Relaxed structures: P42/mnm MgF2(110) on P4/nmm LaCuOS(001)

4 cells of MgF2(110) on 5 of LaCuOS(001), with [1-1-2] along [120]; the film is strained by +3.5% and −3.4% in the plane and −0.7% along its normal. The learned potential PET-MAD placed the film on the substrate, for up to three pairs of terminations. DFT then relaxed up to 6 Å on each side of the interface, with the rest of the substrate held and the rest of the film rigid, and the same atoms of each slab alone.

The interface (30 Cu, 96 F, 30 La, 48 Mg, 30 O and 30 S atoms), relaxed in r2SCAN+rVV10:
264
Lattice="3.9645 7.929 0 -7.929 3.9645 0 0 0 60.48" pbc="T T F"
Cu -3.971 3.955 7.755
Cu -0.006 3.955 7.755
Cu -3.971 7.919 7.755
Cu -0.006 7.919 7.755
Cu 3.958 7.919 7.755
S 0.002 1.972 8.54
S -3.963 5.936 8.54
S 0.002 5.936 8.54
S -3.963 9.901 8.54
S 0.002 9.901 8.54
La -5.944 3.966 10.291
La -1.98 3.966 10.291
La -5.944 7.93 10.291
La -1.98 7.93 10.291
La 1.984 7.93 10.291
O -1.981 1.983 11.549
O -7.927 3.965 11.53
O -3.962 3.965 11.53
O 0.003 3.965 11.53
O -5.945 5.948 11.549
O -1.981 5.948 11.549
O 1.984 5.948 11.549
O -3.962 7.929 11.53
O 0.003 7.929 11.53
O -1.981 9.912 11.549
La -3.963 1.982 12.81
La 0.002 1.982 12.81
La -3.963 5.947 12.81
La 0.002 5.947 12.81
La -3.963 9.911 12.81
S -5.947 3.965 14.403
S -1.982 3.965 14.403
S 1.982 3.965 14.403
S -1.982 7.929 14.403
S 1.982 7.929 14.403
Cu 0 0 15.75
Cu -1.982 1.982 15.75
Cu -3.965 3.965 15.75
Cu 0 3.965 15.75
Cu -5.947 5.947 15.75
Cu -1.982 5.947 15.75
Cu 1.982 5.947 15.75
Cu -3.965 7.929 15.75
Cu 0 7.929 15.75
Cu -1.982 9.911 15.75
S -3.964 1.982 17.098
S 0 1.982 17.098
S -3.965 5.947 17.098
S 0 5.947 17.098
S -3.965 9.911 17.098
La -5.947 3.965 18.716
La -1.982 3.965 18.716
La 1.982 3.965 18.716
La -1.982 7.929 18.716
La 1.982 7.929 18.716
O 0 0 19.982
O -1.982 1.982 19.982
O -3.965 3.965 19.982
O 0 3.965 19.982
O -5.947 5.947 19.982
O -1.982 5.947 19.982
O 1.982 5.947 19.982
O -3.965 7.929 19.982
O 0 7.929 19.982
O -1.982 9.911 19.982
La -3.964 1.982 21.248
La 0 1.982 21.248
La -3.965 5.947 21.248
La 0 5.947 21.248
La -3.965 9.911 21.248
S -5.947 3.965 22.867
S -1.982 3.965 22.867
S 1.982 3.965 22.867
S -1.982 7.929 22.867
S 1.982 7.929 22.867
Cu 0 0 24.215
Cu -1.982 1.982 24.215
Cu -3.965 3.965 24.215
Cu 0 3.965 24.215
Cu -5.947 5.947 24.215
Cu -1.982 5.947 24.215
Cu 1.982 5.947 24.215
Cu -3.965 7.929 24.215
Cu 0 7.929 24.215
Cu -1.982 9.911 24.215
S -3.964 1.982 25.562
S 0 1.982 25.562
S -3.965 5.947 25.562
S 0 5.947 25.562
S -3.965 9.911 25.562
La -5.948 3.965 27.202
La -2.006 3.982 27.178
La 1.975 3.95 27.169
La -1.98 7.941 27.184
La 1.983 7.918 27.174
O -1.996 1.984 28.403
O -0.006 3.975 28.391
O 1.977 5.929 28.437
O -1.994 5.964 28.446
O -3.974 7.926 28.444
O -0.004 7.926 28.415
O -7.915 3.963 28.464
O -3.995 3.965 28.484
O -5.947 5.944 28.505
O -1.988 9.917 28.508
La -0.047 2.038 29.685
La -0.007 5.946 29.747
La -3.939 5.958 29.721
La -4.007 9.893 29.692
La 0.028 9.868 29.726
S -1.963 3.965 31.228
S 2.008 7.931 31.268
S 1.862 4.024 31.52
S -1.935 7.879 31.46
Cu -1.932 1.992 32.143
Cu -2.1 5.877 32.301
Cu -6.04 6.018 32.331
Cu 2.158 6.021 32.339
Cu -2.15 9.818 32.336
S -5.632 3.949 32.573
F -2.783 5.093 34.144
F 3.019 6.872 34.128
F -1.863 2.023 34.165
F -3.852 7.979 34.172
Mg -5.805 4.005 35.189
F -0.511 4.131 35.24
F 0.456 1.161 35.272
F -4.157 2.871 35.336
Mg -2.357 3.542 35.301
Mg -3.357 6.529 35.326
F -1.497 7.102 35.329
F 0.76 7.846 35.257
Mg 2.611 8.429 35.288
Mg -4.329 9.423 35.334
F -2.493 10.042 35.326
Mg 1.112 3.009 35.433
F 1.743 4.879 35.361
F -5.183 5.9 35.35
Mg 0.122 5.988 35.467
Mg -0.863 8.964 35.452
F -1.845 2.021 36.635
F -2.828 5.008 36.64
F 3.086 6.978 36.637
F -3.834 7.975 36.681
F -5.833 4.003 37.278
F 1.084 3.019 37.355
F 0.111 5.987 37.374
F -0.862 8.945 37.366
F -0.206 0.92 38.617
Mg -1.865 2.021 38.595
F -3.527 3.12 38.606
F -1.2 3.899 38.619
Mg -2.862 4.995 38.599
F 2.418 5.105 38.62
Mg -6.323 5.471 38.59
F -4.521 6.092 38.614
F -2.189 6.867 38.631
Mg 3.092 6.979 38.599
Mg -3.848 7.969 38.621
F 1.43 8.073 38.614
F -3.179 9.846 38.619
Mg -1.377 10.466 38.594
Mg 0.611 4.493 38.654
Mg -0.383 7.476 38.66
F 1.103 3.012 39.884
F -5.835 4.003 39.884
F 0.112 5.985 39.884
F -0.879 8.959 39.884
F -1.868 2.022 40.578
F -2.859 4.996 40.578
F 3.088 6.978 40.578
F -3.85 7.969 40.578
F 0.436 1.142 41.844
F -4.174 2.901 41.839
Mg 1.104 3.013 41.841
Mg -2.364 3.508 41.841
Mg -5.834 4.004 41.841
F -0.555 4.115 41.844
F 1.773 4.884 41.839
F -5.165 5.875 41.839
Mg 0.113 5.986 41.841
Mg -3.356 6.482 41.841
F -1.546 7.088 41.844
F 0.781 7.857 41.839
Mg 2.591 8.464 41.841
Mg -0.878 8.96 41.841
Mg -4.347 9.455 41.841
F -2.537 10.062 41.844
F -1.87 2.021 43.105
F -2.861 4.994 43.105
F 3.086 6.976 43.105
F -3.852 7.968 43.105
F 1.106 3.014 43.798
F -5.832 4.005 43.798
F 0.115 5.987 43.798
F -0.876 8.96 43.798
F -0.21 0.919 45.06
Mg -1.869 2.022 45.062
F -3.528 3.124 45.064
F -1.201 3.893 45.06
Mg 0.609 4.5 45.062
Mg -2.86 4.995 45.062
F 2.419 5.106 45.064
Mg -6.329 5.491 45.062
F -4.519 6.097 45.064
F -2.192 6.866 45.06
Mg 3.087 6.978 45.062
Mg -0.382 7.473 45.062
Mg -3.851 7.969 45.062
F 1.427 8.08 45.064
F -3.183 9.839 45.06
Mg -1.373 10.446 45.062
F 1.103 3.012 46.325
F -5.835 4.003 46.325
F 0.112 5.985 46.325
F -0.879 8.959 46.325
F -1.868 2.022 47.019
F -2.859 4.996 47.019
F 3.088 6.978 47.019
F -3.85 7.969 47.019
Mg -2.366 3.508 48.244
Mg -3.357 6.482 48.244
Mg 2.59 8.464 48.244
Mg -4.348 9.455 48.244
F 0.431 1.136 48.292
F -4.171 2.905 48.292
Mg 1.103 3.012 48.334
Mg -5.835 4.003 48.334
F -0.56 4.109 48.292
F 1.775 4.888 48.292
F -5.163 5.879 48.292
Mg 0.112 5.985 48.334
F -1.551 7.083 48.292
F 0.784 7.861 48.292
Mg -0.88 8.959 48.334
F -2.542 10.056 48.292
F -1.867 2.022 49.528
F -2.858 4.996 49.528
F 3.089 6.978 49.528
F -3.849 7.969 49.528
F 1.102 3.013 50.298
F -5.836 4.004 50.298
F 0.111 5.986 50.298
F -0.881 8.96 50.298
Mg -1.872 2.022 51.427
Mg -2.863 4.996 51.427
Mg 3.084 6.978 51.427
Mg -3.854 7.969 51.427
F -0.253 0.91 51.649
F -3.488 3.135 51.633
F -1.244 3.884 51.649
F 2.459 5.117 51.633
F -4.479 6.108 51.633
F -2.235 6.857 51.649
F 1.468 8.09 51.633
F -3.226 9.83 51.649
Mg 0.607 4.502 51.713
Mg -6.331 5.493 51.713
Mg -0.384 7.476 51.713
Mg -1.375 10.449 51.713
F 1.112 3.018 52.831
F -5.826 4.009 52.831
F 0.121 5.991 52.831
F -0.871 8.965 52.831

The strained slab of P42/mnm MgF2(110) alone (96 F and 48 Mg atoms), relaxed in r2SCAN+rVV10:
144
Lattice="3.9645 7.929 0 -7.929 3.9645 0 0 0 32" pbc="T T F"
F -1.804 2.062 6.623
F -2.798 5.034 6.623
F 3.148 7.016 6.624
F -3.785 8.008 6.624
F -4.252 2.896 7.707
Mg -2.392 3.517 7.723
F 1.695 4.878 7.706
F -5.244 5.871 7.707
Mg -3.382 6.49 7.723
F 0.703 7.853 7.706
Mg 2.564 8.473 7.723
Mg -4.374 9.464 7.723
F 0.443 1.157 7.922
F -0.549 4.132 7.922
F -1.539 7.104 7.922
F -2.531 10.079 7.922
Mg 1.075 3.021 8.012
Mg -5.86 4.013 8.012
Mg 0.087 5.995 8.012
Mg -0.907 8.967 8.012
F -1.972 2.006 9.149
F -2.964 4.978 9.149
F 2.984 6.961 9.148
F -3.953 7.952 9.148
F 1.123 3.036 9.917
F -5.814 4.028 9.917
F 0.132 6.01 9.917
F -0.86 8.983 9.917
F -0.231 0.933 11.121
Mg -1.901 2.029 11.111
F -1.222 3.907 11.121
Mg -2.893 5.002 11.111
F -2.212 6.88 11.121
Mg 3.054 6.984 11.111
Mg -3.884 7.975 11.111
F -3.204 9.854 11.121
F -3.554 3.129 11.185
Mg 0.587 4.51 11.199
F 2.393 5.111 11.186
Mg -6.351 5.501 11.199
F -4.545 6.103 11.185
Mg -0.404 7.483 11.199
F 1.402 8.085 11.186
Mg -1.395 10.456 11.199
F 1.071 3.019 12.428
F -5.867 4.01 12.428
F 0.08 5.992 12.428
F -0.911 8.966 12.428
F -1.899 2.03 13.122
F -2.89 5.003 13.122
F 3.056 6.985 13.122
F -3.882 7.976 13.122
F 0.405 1.149 14.388
F -4.206 2.909 14.383
Mg 1.072 3.02 14.385
Mg -2.396 3.516 14.385
Mg -5.865 4.011 14.385
F -0.587 4.122 14.388
F 1.741 4.891 14.383
F -5.197 5.882 14.383
Mg 0.081 5.994 14.385
Mg -3.388 6.489 14.385
F -1.578 7.096 14.388
F 0.75 7.864 14.383
Mg 2.559 8.471 14.385
Mg -0.91 8.967 14.385
Mg -4.379 9.462 14.385
F -2.569 10.069 14.388
F -1.902 2.028 15.649
F -2.893 5.001 15.649
F 3.054 6.984 15.649
F -3.884 7.975 15.649
F 1.074 3.021 16.342
F -5.864 4.012 16.342
F 0.083 5.994 16.342
F -0.908 8.967 16.342
F -0.241 0.926 17.604
Mg -1.901 2.029 17.606
F -3.56 3.131 17.608
F -1.233 3.9 17.604
Mg 0.577 4.507 17.606
Mg -2.892 5.002 17.606
F 2.387 5.113 17.608
Mg -6.361 5.498 17.606
F -4.551 6.104 17.608
F -2.224 6.873 17.604
Mg 3.055 6.985 17.606
Mg -0.414 7.48 17.606
Mg -3.883 7.976 17.606
F 1.396 8.087 17.608
F -3.215 9.847 17.604
Mg -1.405 10.453 17.606
F 1.071 3.019 18.869
F -5.867 4.01 18.869
F 0.08 5.992 18.869
F -0.911 8.966 18.869
F -1.899 2.03 19.563
F -2.89 5.003 19.563
F 3.056 6.985 19.563
F -3.882 7.976 19.563
F 0.399 1.143 20.836
F -4.203 2.913 20.836
Mg -2.398 3.515 20.788
F -0.592 4.117 20.836
F 1.743 4.895 20.836
F -5.194 5.886 20.836
Mg -3.389 6.489 20.788
F -1.583 7.09 20.836
F 0.752 7.868 20.836
Mg 2.558 8.471 20.788
Mg -4.38 9.462 20.788
F -2.574 10.063 20.836
Mg 1.071 3.019 20.878
Mg -5.867 4.01 20.878
Mg 0.08 5.993 20.878
Mg -0.911 8.966 20.878
F -1.898 2.029 22.072
F -2.89 5.003 22.072
F 3.057 6.985 22.072
F -3.881 7.976 22.072
F 1.07 3.02 22.841
F -5.868 4.011 22.841
F 0.079 5.993 22.841
F -0.913 8.967 22.841
Mg -1.904 2.03 23.971
Mg -2.895 5.003 23.971
Mg 3.052 6.985 23.971
Mg -3.886 7.976 23.971
F -0.285 0.917 24.192
F -3.519 3.142 24.177
F -1.276 3.891 24.192
F 2.427 5.124 24.177
F -4.511 6.115 24.177
F -2.267 6.864 24.192
F 1.436 8.097 24.177
F -3.258 9.837 24.192
Mg 0.575 4.509 24.257
Mg -6.362 5.5 24.257
Mg -0.416 7.483 24.257
Mg -1.407 10.456 24.257
F 1.08 3.025 25.375
F -5.858 4.016 25.375
F 0.089 5.998 25.375
F -0.902 8.972 25.375
